Relaxed structures from a DFT study of gaseous SiF4(py); name: tetrafluoro(pyridine)silicon

They can include metastable forms and fragments. An ion may have rearranged or come apart. Learned potentials proposed many of the starting structures.

The neutral form of SiF4(py) (5 C, 4 F, 5 H, 1 N and 1 Si atoms, singlet), relaxed in ωB97X-D3(BJ):
16
pbc="F F F"
Si -1.592 -0.368 1.855
F -2.019 1.129 1.477
F -0.24 -0.557 2.693
F -2.609 -0.55 3.09
F -2.15 -1.589 0.983
C 0.666 0.854 0.378
C 1.594 1.136 -0.615
C 1.563 0.389 -1.793
C 0.603 -0.611 -1.927
C -0.291 -0.828 -0.882
N -0.255 -0.11 0.245
H 0.647 1.409 1.318
H 2.328 1.93 -0.461
H 2.279 0.585 -2.596
H 0.538 -1.222 -2.829
H -1.062 -1.597 -0.935

The cation of SiF4(py) (5 C, 4 F, 5 H, 1 N and 1 Si atoms, charge +1, doublet), relaxed in ωB97X-D3(BJ):
16
pbc="F F F"
Si -2.317 -0.442 2.553
F -3.684 0.304 2.562
F -1.136 0.607 2.505
F -2.151 -1.372 3.791
F -2.176 -1.284 1.224
C 0.991 0.923 0.177
C 1.918 1.128 -0.853
C 1.813 0.36 -2.017
C 0.803 -0.596 -2.163
C -0.109 -0.779 -1.116
N 0.101 0 -0.086
H 0.959 1.454 1.134
H 2.697 1.883 -0.718
H 2.532 0.511 -2.828
H 0.7 -1.206 -3.064
H -0.941 -1.491 -1.1

The anion of SiF4(py) (5 C, 4 F, 5 H, 1 N and 1 Si atoms, charge -1, doublet), relaxed in ωB97X-D3(BJ):
16
pbc="F F F"
Si 1.732 -0.999 1.088
F 2.371 -2.377 0.485
F 2.334 -0.339 2.458
F 2.845 -0.116 0.2
F 0.675 -1.911 2.013
C 0.546 0.79 -0.75
C -0.482 1.396 -1.417
C -1.841 1.058 -1.161
C -2.041 0.056 -0.169
C -0.99 -0.53 0.482
N 0.352 -0.2 0.227
H 1.583 1.046 -0.945
H -0.224 2.157 -2.162
H -2.671 1.533 -1.688
H -3.05 -0.272 0.1
H -1.141 -1.293 1.238

The neutral form of SiF3(py) (5 C, 3 F, 5 H, 1 N and 1 Si atoms, doublet), relaxed in ωB97X-D3(BJ):
15
pbc="F F F"
Si 0.34 0.807 -2.154
F -0.382 -0.102 -3.223
F 1.875 0.807 -2.514
F -0.26 2.256 -2.316
C -1.02 0.634 0.188
C -1.255 0.111 1.424
C -0.355 -0.811 2.02
C 0.805 -1.16 1.277
C 1.039 -0.637 0.041
N 0.134 0.277 -0.552
H -1.685 1.353 -0.291
H -2.159 0.426 1.952
H -0.543 -1.23 3.009
H 1.54 -1.856 1.688
H 1.924 -0.875 -0.549

The cation of SiF3(py) (5 C, 3 F, 5 H, 1 N and 1 Si atoms, charge +1, singlet), relaxed in ωB97X-D3(BJ):
15
pbc="F F F"
Si -1.92 -1.328 -0.484
F -1.651 -2.728 0.141
F -3.116 -0.607 0.203
F -2.06 -1.348 -2.034
C -0.089 0.64 -0.994
C 1.001 1.444 -0.72
C 1.729 1.222 0.453
C 1.344 0.197 1.323
C 0.246 -0.577 1.001
N -0.452 -0.351 -0.141
H -0.693 0.757 -1.897
H 1.277 2.233 -1.422
H 2.595 1.846 0.689
H 1.891 -0.004 2.247
H -0.102 -1.396 1.635

The anion of SiF3(py) (5 C, 3 F, 5 H, 1 N and 1 Si atoms, charge -1, singlet), relaxed in ωB97X-D3(BJ):
15
pbc="F F F"
Si 0.498 -1.464 -3.527
F 1.791 -0.934 -2.593
F -0.416 -0.057 -3.382
F -0.276 -2.295 -2.294
C -0.885 1.137 2.121
C -1.247 1.029 0.777
C -0.416 0.315 -0.089
C 0.74 -0.262 0.439
C 1.007 -0.094 1.798
N 0.219 0.592 2.636
H -1.52 1.694 2.823
H -2.166 1.5 0.415
H -0.647 0.199 -1.152
H 1.41 -0.826 -0.215
H 1.907 -0.536 2.242
